Relaxed structures from a DFT study of interstitial H in amorphous In-Ga-Zn oxide (In:Ga:Zn = 2:3:1)

They can include metastable forms and reference structures, such as a clean host or a free molecule. Learned potentials proposed many of the starting structures, and made any amorphous part.

A periodic cell (Ga36HIn24O102Zn12, charge +1), relaxed in HSE06:
175
Lattice="12.9451 0 0 0 12.9451 0 0 0 12.9451" pbc="T T T"
Ga 3.476 9.198 0.011
In 0.001 3.426 0.174
In 2.829 5.69 0.237
O 0.38 1.301 0.291
O 11.96 5.273 0.347
O 10.276 9.205 0.293
O 5.685 0.051 0.519
O 0.73 11.565 0.531
O 7.084 3.452 0.589
Ga 12.76 6.893 0.61
In 7.764 0.21 0.657
O 9.305 1.73 0.925
Zn 5.261 3.345 0.911
O 1.737 4.055 1.046
O 6.514 6.424 0.956
O 0.046 9.249 1.393
In 1.956 0.726 1.498
O 1.48 6.916 1.474
O 6.88 9.287 1.468
O 4.207 4.845 1.623
In 8.136 7.615 1.647
O 3.956 2.166 1.676
In 11.128 1.076 1.789
O 8.958 5.28 1.852
O 3.15 9.419 1.864
Ga 8.078 2.752 2.001
O 11.834 3.006 2.005
Ga 10.999 8.922 1.971
O 11.644 7.164 2.094
O 8.429 11.756 2.061
Ga 12.902 11.177 2.211
In 10.984 5.083 2.26
Ga 2.877 3.571 2.424
In 5.174 0.579 2.529
O 7.096 1.289 2.452
Ga 1.504 8.659 2.47
O 11.167 10.688 2.544
Zn 5.533 5.893 2.689
Ga 7.113 10.623 2.684
O 12.779 0.031 2.764
O 3.159 12.583 2.824
O 9.465 8.47 2.953
Ga 3.698 10.781 3.008
O 5.463 11.366 3.087
O 1.832 2.106 3.219
Zn 0.937 5.925 3.294
O 1.179 10.395 3.343
O 8.977 3.312 3.518
O 6.48 4.24 3.493
Zn 0.069 2.992 3.625
Ga 8.269 5.091 3.644
O 7.342 6.742 3.632
O 10.394 0.68 3.748
In 9.721 11.612 3.739
O 2.376 4.731 3.819
O 12.355 4.843 3.86
O 1.169 7.712 4.014
O 8.092 10.391 4.267
O 4.886 1.623 4.439
O 4.656 6.569 4.363
O 9.811 5.893 4.526
Ga 12.327 0.119 4.636
Ga 9.68 7.75 4.614
In 2.761 0.921 4.777
Ga 5.643 3.309 4.798
O 3.326 10.289 4.794
In 9.239 1.91 5.036
Ga 3.384 5.509 5.126
Ga 1.517 10.751 5.106
O 12.579 1.859 5.163
O 11.212 8.645 5.193
O 11.245 11.691 5.277
O 1.135 12.52 5.288
Ga 0.046 8.045 5.408
O 7.93 0.356 5.486
In 6.33 6.948 5.481
In 11.339 5.009 5.828
O 5.849 9.028 5.805
O 4.39 4.139 5.858
Ga 7.56 9.938 5.928
O 8.38 8.068 5.979
Ga 4.571 10.834 6.029
O 6.82 2.79 6.147
O 4.012 12.65 6.065
In 5.936 0.74 6.224
O 10.104 3.338 6.22
O 0.621 9.64 6.268
O 12.719 6.563 6.362
O 6.336 11.402 6.364
O 2.347 1.994 6.609
O 2.539 6.257 6.582
Ga 0.519 2.336 6.717
O 7.384 5.544 6.718
H 5.56 8.693 6.716
In 11.424 10.199 6.668
O 0.119 4.096 6.796
O 8.959 10.677 7.057
Ga 8.462 12.528 7.088
O 9.889 0.685 7.347
Ga 8.619 6.751 7.385
Ga 1.017 5.562 7.503
O 10.284 6.075 7.494
Zn 3.654 3.403 7.578
Ga 6.781 3.978 7.577
O 5.481 7.472 7.723
Zn 3.092 0.487 7.777
O 4.295 10.281 7.787
O 4.873 1.563 7.888
Zn 3.686 6.925 7.933
In 9.969 2.659 8.147
O 12.856 1.431 8.178
O 11.061 8.79 8.291
Zn 5.833 11.316 8.377
O 7.163 12.876 8.385
O 11.859 11.354 8.483
O 2.143 11.922 8.485
O 5.26 4.409 8.558
O 2.309 4.54 8.647
Ga 11.395 6.894 8.708
In 2.448 9.927 8.685
O 8.015 3.179 8.751
Zn 0.433 12.591 8.753
O 8.206 7.734 8.852
O 0.224 6.478 8.962
In 9.039 9.645 9.005
Zn 10.58 12.754 8.963
O 11.26 3.964 9.169
O 3.029 8.028 9.348
In 6.257 8.216 9.445
O 7.004 10.208 9.426
O 0.645 9.348 9.549
Ga 4.976 1.379 9.719
Ga 11.893 9.934 9.746
O 3.154 1.551 9.765
O 10.501 1.437 9.933
In 12.412 2.367 9.986
O 9.47 11.545 10.002
Ga 5.259 4.431 10.396
In 7.544 12.294 10.391
Ga 7.771 2.725 10.546
Ga 2.164 4.449 10.455
O 10.72 6.421 10.474
In 1.273 7.596 10.492
O 5.366 12.679 10.518
O 0.446 0.397 10.684
O 5.919 2.688 10.663
O 10.303 9.23 10.66
Ga 10.59 4.6 10.772
O 1.19 2.992 11.112
Ga 2.051 1.278 11.16
O 6.327 5.645 11.245
O 8.869 4.041 11.268
O 8.12 1.131 11.407
O 3.752 4.454 11.403
O 1.507 5.832 11.521
O 6.292 8.44 11.456
O 12.187 10.86 11.463
O 11.383 3.15 11.754
Ga 10.437 7.783 11.844
Zn 10.044 1.612 11.904
O 1.942 9.165 11.986
O 12.446 7.958 12.05
In 10.01 10.923 12.107
Ga 4.541 12.379 12.205
O 7.909 11.39 12.276
Ga 12.716 12.643 12.279
Ga 5.698 6.994 12.362
O 2.94 0.343 12.47
O 4.607 10.55 12.473
Ga 0.322 9.769 12.561
Zn 6.549 9.991 12.622
O 8.987 6.994 12.688
In 7.975 5.181 12.775
O 3.982 7.419 12.775
O 10.915 12.845 12.8

A periodic cell (Ga36HIn24O102Zn12, charge +1), relaxed in r2SCAN:
175
Lattice="12.9451 0 0 0 12.9451 0 0 0 12.9451" pbc="T T T"
Ga 3.491 9.222 0.041
In 12.934 3.456 0.183
O 0.261 1.299 0.328
In 2.844 5.71 0.259
O 10.285 9.183 0.337
O 5.704 0.143 0.444
O 11.904 5.293 0.377
In 7.796 0.224 0.631
O 7.109 3.448 0.563
Ga 12.752 6.891 0.649
O 0.779 11.602 0.56
O 9.364 1.768 0.915
O 6.482 6.502 0.919
Zn 5.294 3.384 0.951
O 1.745 4.045 1.025
O 0.08 9.267 1.421
O 6.892 9.336 1.418
In 1.899 0.674 1.482
O 1.48 6.912 1.519
In 8.134 7.653 1.629
O 3.982 2.184 1.67
O 4.199 4.854 1.652
In 11.209 1.102 1.759
O 8.92 5.417 1.864
O 3.164 9.439 1.908
Ga 8.107 2.761 1.984
O 11.858 3.06 2.047
Ga 10.997 8.927 2.028
O 8.491 11.771 2.009
O 11.667 7.178 2.163
Ga 12.927 11.162 2.239
In 10.943 5.092 2.326
Ga 2.868 3.55 2.417
In 5.195 0.595 2.476
O 7.144 1.292 2.466
Ga 1.524 8.663 2.526
O 11.178 10.706 2.549
Zn 5.509 5.965 2.662
Ga 7.17 10.642 2.672
O 12.829 0.025 2.789
O 3.173 12.582 2.827
O 9.45 8.466 2.99
O 5.518 11.421 3.045
Ga 3.766 10.79 3.053
O 1.827 2.081 3.207
Zn 0.909 5.932 3.321
O 6.458 4.234 3.404
O 1.148 10.371 3.432
O 9.01 3.398 3.475
Ga 8.193 5.158 3.627
O 10.448 0.759 3.745
Zn 0.108 3.04 3.653
O 7.228 6.784 3.675
In 9.76 11.706 3.734
O 2.307 4.669 3.836
O 12.328 4.869 3.936
O 1.184 7.698 4.07
O 8.191 10.466 4.247
O 4.525 6.606 4.271
O 4.894 1.61 4.431
O 9.746 5.907 4.564
Ga 12.366 0.158 4.652
Ga 5.652 3.327 4.746
Ga 9.647 7.768 4.665
In 2.823 0.896 4.76
O 3.352 10.394 4.855
In 9.209 1.966 5.005
Ga 3.349 5.494 5.099
O 12.57 1.905 5.186
O 11.214 8.662 5.217
Ga 1.541 10.781 5.176
O 11.312 11.714 5.279
O 1.178 12.565 5.332
O 7.988 0.335 5.442
In 6.086 7.302 5.431
O 5.899 9.335 5.354
Ga 0.055 8.064 5.456
O 4.419 4.148 5.848
In 11.304 5.031 5.883
Ga 7.577 9.991 5.881
O 6.914 2.798 6.024
O 8.314 8.077 6.006
Ga 4.743 10.671 6.069
In 5.99 0.753 6.193
O 4.115 12.646 6.245
O 9.919 3.452 6.266
O 12.684 6.594 6.436
O 0.72 9.613 6.371
H 8.304 4.725 6.481
O 6.445 11.471 6.506
O 2.385 1.979 6.615
O 2.552 6.194 6.596
Ga 0.54 2.337 6.728
In 11.333 10.219 6.692
O 0.106 4.093 6.841
O 7.57 5.263 6.854
O 9.024 10.682 7.063
Ga 8.452 12.526 7.091
O 9.904 0.687 7.347
Zn 3.577 3.384 7.533
Ga 1.019 5.577 7.514
O 10.207 6.136 7.512
Ga 8.511 6.808 7.462
O 5.535 7.283 7.493
Zn 2.943 0.354 7.726
Ga 6.521 3.649 7.679
O 5.203 2.032 7.874
O 4.427 10.136 7.882
Zn 3.88 6.428 8.019
O -0.001 1.375 8.182
In 9.864 2.64 8.182
O 11.047 8.774 8.314
O 2.071 11.713 8.302
O 7.185 0.086 8.403
In 2.38 9.685 8.383
Zn 5.756 11.501 8.449
O 11.849 11.322 8.505
O 5.166 4.628 8.595
O 2.34 4.55 8.662
Ga 11.404 6.894 8.696
O 7.905 3.09 8.824
Zn 0.445 12.498 8.76
O 7.991 7.818 8.854
O 0.224 6.428 9.005
Zn 10.591 12.738 8.961
O 11.214 3.951 9.13
In 8.981 9.635 9.057
O 3.11 7.847 9.22
In 5.934 8.484 9.152
O 6.972 10.34 9.41
O 3.181 1.366 9.526
O 0.668 9.281 9.533
Ga 5.032 1.423 9.623
Ga 11.908 9.885 9.756
O 10.504 1.412 9.949
In 12.412 2.357 9.945
O 9.486 11.543 10.011
Ga 5.234 4.482 10.435
In 7.572 12.318 10.383
O 5.354 12.701 10.429
Ga 2.147 4.46 10.477
O 10.715 6.424 10.467
In 1.348 7.571 10.496
Ga 7.722 2.74 10.647
O 0.476 0.343 10.658
O 5.854 2.718 10.696
O 10.3 9.225 10.686
Ga 10.59 4.607 10.754
Ga 2.103 1.228 11.006
O 1.249 2.924 11.038
O 8.884 4.034 11.292
O 6.345 5.621 11.296
O 6.12 8.512 11.259
O 3.726 4.476 11.437
O 8.113 1.136 11.462
O 12.223 10.83 11.476
O 1.458 5.807 11.562
O 11.424 3.167 11.718
Zn 10.068 1.62 11.905
Ga 10.451 7.772 11.858
O 1.961 9.139 12
O 12.453 7.949 12.078
In 10.003 10.906 12.143
Ga 4.551 12.416 12.165
Ga 5.709 7.067 12.271
O 7.89 11.371 12.258
Ga 12.722 12.619 12.264
O 2.947 0.396 12.402
Zn 6.529 9.967 12.533
O 4.599 10.601 12.506
O 8.94 7.045 12.633
Ga 0.338 9.735 12.575
In 7.961 5.219 12.774
O 3.987 7.44 12.779
O 10.909 12.822 12.773

A periodic cell (Ga36HIn24O102Zn12, charge +1), relaxed in HSE06:
175
Lattice="12.9451 0 0 0 12.9451 0 0 0 12.9451" pbc="T T T"
Ga 3.485 9.214 0.028
In 12.933 3.442 0.193
In 2.833 5.708 0.248
O 0.309 1.302 0.328
O 10.295 9.2 0.317
O 11.936 5.285 0.388
O 5.7 0.104 0.458
O 0.769 11.588 0.545
In 7.785 0.213 0.638
O 7.109 3.467 0.58
Ga 12.756 6.899 0.641
O 9.352 1.747 0.922
O 6.491 6.492 0.933
Zn 5.29 3.39 0.96
O 1.747 4.04 1.009
O 0.076 9.26 1.403
O 6.9 9.335 1.434
In 1.946 0.72 1.469
O 1.48 6.913 1.5
O 4.19 4.861 1.644
In 8.12 7.646 1.642
O 3.969 2.182 1.669
In 11.186 1.095 1.774
O 8.931 5.389 1.872
O 3.168 9.437 1.891
Ga 8.105 2.751 1.981
O 11.842 3.042 2.032
Ga 10.988 8.923 2.009
O 8.473 11.778 2.026
O 11.657 7.179 2.139
Ga 12.926 11.171 2.22
In 10.951 5.1 2.297
O 7.115 1.296 2.437
Ga 2.862 3.566 2.412
In 5.185 0.59 2.476
Ga 1.521 8.67 2.497
O 11.19 10.685 2.56
Zn 5.505 5.958 2.685
Ga 7.155 10.649 2.68
O 12.792 0.025 2.781
O 3.17 12.597 2.813
O 9.445 8.453 2.976
Ga 3.738 10.796 3.043
O 5.497 11.416 3.038
O 1.831 2.095 3.209
Zn 0.9 5.942 3.324
O 6.444 4.247 3.425
O 1.184 10.398 3.38
O 8.972 3.375 3.489
Zn 0.086 3.025 3.644
Ga 8.192 5.148 3.628
O 10.417 0.746 3.742
O 7.239 6.783 3.686
In 9.768 11.684 3.721
O 2.319 4.702 3.82
O 12.312 4.862 3.907
O 1.149 7.723 4.037
O 8.185 10.471 4.247
O 4.551 6.607 4.314
O 4.888 1.615 4.422
Ga 12.361 0.148 4.647
O 9.728 5.9 4.58
Ga 9.613 7.759 4.656
In 2.812 0.905 4.761
Ga 5.64 3.331 4.757
O 3.337 10.398 4.845
In 9.217 1.961 5.007
Ga 3.352 5.496 5.104
Ga 1.522 10.775 5.142
O 12.57 1.891 5.183
O 11.163 8.649 5.224
O 11.288 11.722 5.276
O 1.174 12.559 5.305
In 6.105 7.33 5.445
Ga 0.009 8.068 5.418
O 5.891 9.349 5.393
O 7.971 0.374 5.476
O 4.387 4.131 5.839
In 11.304 5.029 5.866
Ga 7.561 10.025 5.883
O 6.886 2.809 6.038
O 8.288 8.066 6.007
Ga 4.713 10.698 6.066
In 5.967 0.759 6.176
O 4.089 12.665 6.214
O 9.941 3.431 6.265
O 0.61 9.647 6.283
O 12.704 6.575 6.37
H 8.305 4.712 6.492
O 6.42 11.505 6.487
O 2.372 1.981 6.612
O 2.55 6.201 6.594
Ga 0.531 2.339 6.726
In 11.367 10.222 6.673
O 0.099 4.094 6.826
O 7.589 5.252 6.882
O 8.998 10.69 7.062
Ga 8.443 12.539 7.101
O 9.896 0.686 7.366
Ga 8.543 6.792 7.441
Zn 3.582 3.402 7.544
Ga 1.007 5.58 7.496
O 10.239 6.139 7.497
O 5.563 7.308 7.541
Zn 2.955 0.373 7.727
Ga 6.532 3.619 7.701
O 5.212 1.982 7.881
O 4.404 10.194 7.867
Zn 3.843 6.566 7.991
O 12.938 1.395 8.188
In 9.878 2.633 8.18
O 11.055 8.788 8.307
O 7.201 0.039 8.44
Zn 5.801 11.454 8.444
O 2.072 11.751 8.353
O 11.845 11.326 8.497
O 5.184 4.584 8.6
In 2.462 9.768 8.555
O 2.319 4.554 8.655
Ga 11.388 6.905 8.71
O 7.924 3.058 8.829
Zn 0.427 12.517 8.766
O 8.091 7.789 8.866
O 0.211 6.454 8.973
In 9.023 9.644 9.032
Zn 10.582 12.738 8.97
O 11.206 3.935 9.141
In 6.081 8.397 9.222
O 3.088 7.883 9.263
O 7.006 10.289 9.408
O 3.201 1.366 9.546
O 0.674 9.296 9.536
Ga 5.047 1.402 9.635
Ga 11.915 9.898 9.749
O 10.518 1.414 9.958
In 12.412 2.36 9.955
O 9.491 11.535 10.023
Ga 5.241 4.464 10.435
In 7.583 12.305 10.402
O 5.373 12.69 10.449
Ga 2.153 4.457 10.466
O 10.715 6.416 10.473
In 1.316 7.568 10.485
O 0.478 0.354 10.668
O 5.87 2.707 10.695
Ga 7.735 2.726 10.65
O 10.313 9.223 10.673
Ga 10.583 4.598 10.754
Ga 2.106 1.232 11.009
O 1.25 2.925 11.022
O 8.879 4.036 11.297
O 6.338 5.612 11.307
O 6.162 8.477 11.297
O 3.728 4.473 11.424
O 8.12 1.126 11.469
O 1.477 5.815 11.539
O 12.221 10.837 11.466
O 11.43 3.171 11.724
Zn 10.075 1.608 11.911
Ga 10.447 7.779 11.855
O 1.957 9.142 11.987
O 12.45 7.945 12.069
In 10.021 10.911 12.124
Ga 4.555 12.4 12.164
Ga 5.701 7.043 12.298
O 7.909 11.368 12.265
Ga 12.735 12.63 12.274
O 2.959 0.391 12.395
O 4.599 10.579 12.472
Ga 0.338 9.743 12.565
Zn 6.537 9.966 12.553
O 8.962 7.033 12.665
In 7.966 5.22 12.78
O 3.985 7.432 12.783
O 10.928 12.825 12.787

A periodic cell (Ga36HIn24O102Zn12, charge -1), relaxed in r2SCAN:
175
Lattice="12.9451 0 0 0 12.9451 0 0 0 12.9451" pbc="T T T"
Ga 3.511 9.165 0.104
In 0.003 3.441 0.174
In 2.852 5.679 0.235
O 0.259 1.274 0.311
O 10.293 9.165 0.307
O 5.68 0.078 0.44
O 11.925 5.276 0.378
In 7.768 0.206 0.629
O 7.137 3.431 0.575
O 0.757 11.571 0.566
Ga 12.755 6.881 0.655
O 9.356 1.734 0.913
O 6.486 6.429 0.883
O 1.759 4.03 1.034
Zn 5.36 3.437 1.085
O 0.063 9.238 1.437
O 6.897 9.272 1.448
In 1.843 0.589 1.519
O 1.481 6.886 1.517
In 8.115 7.572 1.629
In 11.212 1.075 1.726
O 4.049 2.217 1.73
O 4.192 4.891 1.682
O 8.906 5.356 1.866
Ga 8.125 2.733 1.991
O 11.851 3.035 2.027
Ga 10.969 8.912 2.01
O 3.175 9.362 1.965
O 8.44 11.749 2.029
O 11.638 7.163 2.142
In 10.933 5.083 2.316
Ga 12.914 11.116 2.255
O 7.125 1.276 2.445
Ga 2.878 3.528 2.43
In 5.178 0.547 2.462
O 11.153 10.69 2.542
Ga 1.513 8.642 2.551
Zn 5.504 5.98 2.719
Ga 7.145 10.59 2.691
O 3.17 12.531 2.833
O 12.827 12.94 2.763
O 9.416 8.455 2.947
Ga 3.741 10.73 3.124
O 5.497 11.363 3.077
O 1.822 2.05 3.181
Zn 0.927 5.892 3.291
O 6.434 4.206 3.42
O 1.174 10.363 3.428
O 8.989 3.364 3.501
Zn 0.098 3.012 3.637
O 10.444 0.736 3.694
Ga 8.179 5.121 3.665
O 7.227 6.755 3.666
In 9.72 11.692 3.73
O 2.314 4.651 3.849
O 12.336 4.849 3.903
O 1.135 7.652 4.066
O 8.167 10.428 4.26
O 4.899 1.588 4.412
O 4.553 6.593 4.362
O 9.768 5.893 4.506
Ga 12.362 0.122 4.633
Ga 9.604 7.752 4.62
In 2.814 0.84 4.744
Ga 5.627 3.294 4.766
O 3.315 10.216 4.895
In 9.255 1.923 5.004
Ga 3.343 5.479 5.13
O 12.586 1.868 5.155
O 11.146 8.629 5.17
Ga 1.537 10.731 5.23
O 11.249 11.731 5.262
O 1.15 12.52 5.278
O 8.005 0.321 5.423
Ga 12.921 8.029 5.427
O 5.892 9.239 5.49
In 6.144 7.163 5.582
O 4.368 4.105 5.835
In 11.287 5.022 5.845
Ga 7.57 9.947 5.903
O 8.344 8.082 5.99
O 4.115 12.5 5.994
In 5.968 0.674 6.132
O 6.834 2.76 6.094
Ga 4.708 10.607 6.123
O 10.082 3.346 6.218
O 0.495 9.624 6.246
O 12.617 6.588 6.471
O 6.48 11.458 6.513
O 2.392 1.96 6.572
O 2.466 6.241 6.574
Ga 0.565 2.325 6.694
O 0.12 4.083 6.748
O 7.345 5.538 6.657
In 11.351 10.21 6.652
O 9.046 10.661 7.062
Ga 8.47 12.506 7.079
O 9.935 0.656 7.32
Ga 8.52 6.755 7.404
Ga 6.792 3.976 7.521
Ga 0.997 5.515 7.526
O 10.195 6.063 7.529
Zn 3.652 3.352 7.559
O 5.379 7.343 7.613
Zn 3.151 0.38 7.678
O 4.884 1.449 7.838
Zn 3.534 7.123 7.852
O 4.494 10.226 7.991
O 2.077 11.805 8.041
O 12.885 1.412 8.149
In 9.98 2.62 8.137
O 11.089 8.763 8.293
O 7.289 0.07 8.445
O 5.245 4.28 8.519
O 11.884 11.333 8.486
Zn 5.861 11.529 8.457
O 2.249 4.426 8.631
Ga 11.427 6.886 8.638
Zn 0.489 12.553 8.636
O 8.029 3.194 8.724
O 8.006 7.806 8.795
O 0.254 6.447 8.994
In 9.021 9.608 9.036
Zn 10.609 12.723 8.95
O 11.303 3.941 9.128
In 5.968 8.492 9.214
In 2.712 10.213 9.267
O 3.188 8.066 9.461
O 7.042 10.325 9.453
O 0.734 9.358 9.601
Ga 5.006 1.352 9.678
O 3.174 1.477 9.732
Ga 11.954 9.892 9.725
O 10.527 1.409 9.928
In 12.451 2.33 9.972
O 9.537 11.524 10.029
Ga 2.162 4.42 10.447
Ga 5.267 4.402 10.354
O 10.742 6.408 10.437
In 7.614 12.295 10.412
Ga 7.779 2.711 10.514
In 1.344 7.586 10.494
O 5.413 12.661 10.498
O 0.497 0.336 10.647
O 5.931 2.655 10.644
Ga 10.611 4.592 10.723
O 10.34 9.198 10.66
H 3.191 11.185 10.667
Ga 2.093 1.234 11.146
O 1.22 2.943 11.135
O 8.899 4.014 11.239
O 6.352 5.583 11.223
O 6.19 8.485 11.307
O 8.152 1.143 11.429
O 3.76 4.46 11.364
O 1.492 5.795 11.527
O 12.227 10.819 11.487
O 11.409 3.153 11.726
Ga 10.468 7.746 11.833
Zn 10.067 1.616 11.894
O 12.459 7.927 12.079
O 1.961 9.072 12.097
In 10.027 10.886 12.117
Ga 5.715 7.008 12.239
Ga 4.504 12.313 12.162
Ga 12.721 12.593 12.241
O 7.922 11.352 12.285
O 2.935 0.359 12.524
O 8.98 6.99 12.631
Ga 0.336 9.717 12.589
Zn 6.567 9.939 12.581
In 7.972 5.173 12.733
O 4.653 10.536 12.673
O 4.011 7.395 12.782
O 10.911 12.813 12.757

A periodic cell (Ga36HIn24O102Zn12, charge -1), relaxed in HSE06:
175
Lattice="12.9451 0 0 0 12.9451 0 0 0 12.9451" pbc="T T T"
Ga 3.504 9.161 0.089
In 0.001 3.428 0.18
In 2.844 5.684 0.224
O 0.263 1.272 0.317
O 10.289 9.18 0.295
O 11.952 5.264 0.392
O 5.679 0.058 0.454
In 7.76 0.194 0.633
O 7.16 3.455 0.603
Ga 12.76 6.881 0.644
O 0.753 11.576 0.566
O 9.355 1.708 0.916
O 6.499 6.428 0.895
O 1.762 4.03 1.016
Zn 5.391 3.483 1.147
O 0.063 9.239 1.419
In 1.827 0.571 1.521
O 1.479 6.889 1.503
O 6.915 9.274 1.461
In 8.109 7.566 1.648
In 11.205 1.069 1.73
O 4.181 4.922 1.679
O 4.08 2.249 1.758
O 8.927 5.351 1.881
O 3.174 9.369 1.949
Ga 8.141 2.713 1.99
O 11.84 3.021 2.019
Ga 10.961 8.904 1.991
O 8.443 11.754 2.032
O 11.637 7.165 2.121
Ga 12.91 11.106 2.239
In 10.947 5.091 2.298
O 7.116 1.273 2.422
Ga 2.876 3.538 2.415
In 5.174 0.561 2.458
Ga 1.513 8.643 2.528
O 11.16 10.667 2.547
Zn 5.494 5.989 2.745
Ga 7.147 10.603 2.692
O 3.174 12.539 2.815
O 12.806 12.928 2.756
O 9.423 8.437 2.949
Ga 3.744 10.738 3.102
O 5.495 11.369 3.058
O 1.825 2.046 3.163
Zn 0.927 5.897 3.295
O 6.417 4.218 3.439
O 1.179 10.364 3.402
O 8.959 3.347 3.515
Zn 0.089 3 3.629
O 10.429 0.723 3.689
Ga 8.183 5.115 3.663
O 7.233 6.749 3.675
In 9.74 11.675 3.713
O 2.326 4.665 3.837
O 12.326 4.843 3.883
O 1.121 7.667 4.043
O 8.175 10.446 4.257
O 4.9 1.593 4.413
O 4.568 6.594 4.405
O 9.76 5.888 4.529
Ga 12.377 0.108 4.63
Ga 9.608 7.744 4.626
In 2.815 0.85 4.73
Ga 5.612 3.301 4.78
O 3.322 10.225 4.869
In 9.274 1.915 5.003
Ga 3.341 5.479 5.138
O 12.596 1.85 5.151
O 11.14 8.628 5.188
Ga 1.544 10.724 5.198
O 1.167 12.511 5.248
O 11.254 11.726 5.257
Ga 12.917 8.033 5.413
O 7.986 0.368 5.455
O 5.902 9.248 5.496
In 6.162 7.18 5.594
O 4.338 4.094 5.837
In 11.295 5.016 5.838
Ga 7.573 9.964 5.896
O 8.343 8.085 5.989
O 4.114 12.51 5.96
In 5.952 0.688 6.13
O 6.795 2.777 6.12
Ga 4.706 10.621 6.105
O 10.106 3.326 6.217
O 0.494 9.631 6.218
O 12.641 6.568 6.416
O 6.482 11.474 6.498
O 2.382 1.948 6.56
O 2.48 6.247 6.585
In 11.364 10.215 6.65
Ga 0.56 2.323 6.695
O 0.122 4.081 6.74
O 7.338 5.552 6.688
O 9.036 10.668 7.063
Ga 8.447 12.512 7.084
O 9.914 0.653 7.339
Ga 8.541 6.756 7.394
Ga 6.79 3.982 7.539
Ga 0.993 5.523 7.511
O 10.217 6.073 7.517
Zn 3.148 0.363 7.646
Zn 3.638 3.355 7.57
O 5.41 7.377 7.639
Zn 3.557 7.16 7.84
O 4.877 1.404 7.853
O 4.457 10.268 7.95
In 9.979 2.612 8.135
O 2.06 11.822 8.064
O 12.885 1.427 8.159
O 11.09 8.771 8.291
Zn 5.869 11.494 8.444
O 7.283 0.04 8.469
O 5.245 4.274 8.536
O 11.872 11.334 8.486
O 2.229 4.427 8.631
O 8.038 3.191 8.727
Ga 11.409 6.892 8.662
Zn 0.475 12.565 8.659
O 8.069 7.798 8.804
O 0.24 6.467 8.967
In 9.038 9.623 9.023
Zn 10.59 12.72 8.958
O 11.285 3.926 9.135
In 2.714 10.219 9.249
In 6.059 8.437 9.252
O 3.151 8.085 9.437
O 7.048 10.296 9.446
O 0.727 9.371 9.619
Ga 5.001 1.336 9.691
Ga 11.951 9.897 9.723
O 3.185 1.512 9.768
O 10.536 1.41 9.932
In 12.444 2.335 9.976
O 9.523 11.519 10.038
Ga 2.157 4.42 10.445
Ga 5.264 4.385 10.37
O 10.732 6.399 10.444
In 7.602 12.288 10.422
Ga 7.784 2.705 10.513
In 1.344 7.591 10.466
O 5.411 12.657 10.52
O 5.94 2.647 10.634
O 0.497 0.347 10.662
Ga 10.598 4.581 10.722
O 10.34 9.2 10.652
H 3.184 11.164 10.663
O 1.205 2.95 11.132
Ga 2.092 1.245 11.16
O 8.889 4.017 11.244
O 6.343 5.569 11.244
O 6.213 8.457 11.325
O 8.153 1.137 11.425
O 3.751 4.466 11.358
O 1.506 5.816 11.506
O 12.22 10.821 11.49
O 11.407 3.158 11.73
Ga 10.459 7.754 11.832
Zn 10.068 1.604 11.893
O 12.441 7.921 12.078
O 1.95 9.057 12.098
In 10.027 10.89 12.108
Ga 4.501 12.312 12.175
Ga 12.721 12.592 12.246
Ga 5.714 6.992 12.26
O 7.926 11.352 12.285
O 2.932 0.36 12.534
Ga 0.326 9.704 12.571
Zn 6.566 9.934 12.595
In 7.98 5.178 12.741
O 8.995 6.983 12.66
O 4.648 10.525 12.653
O 4.014 7.393 12.782
O 10.917 12.806 12.764
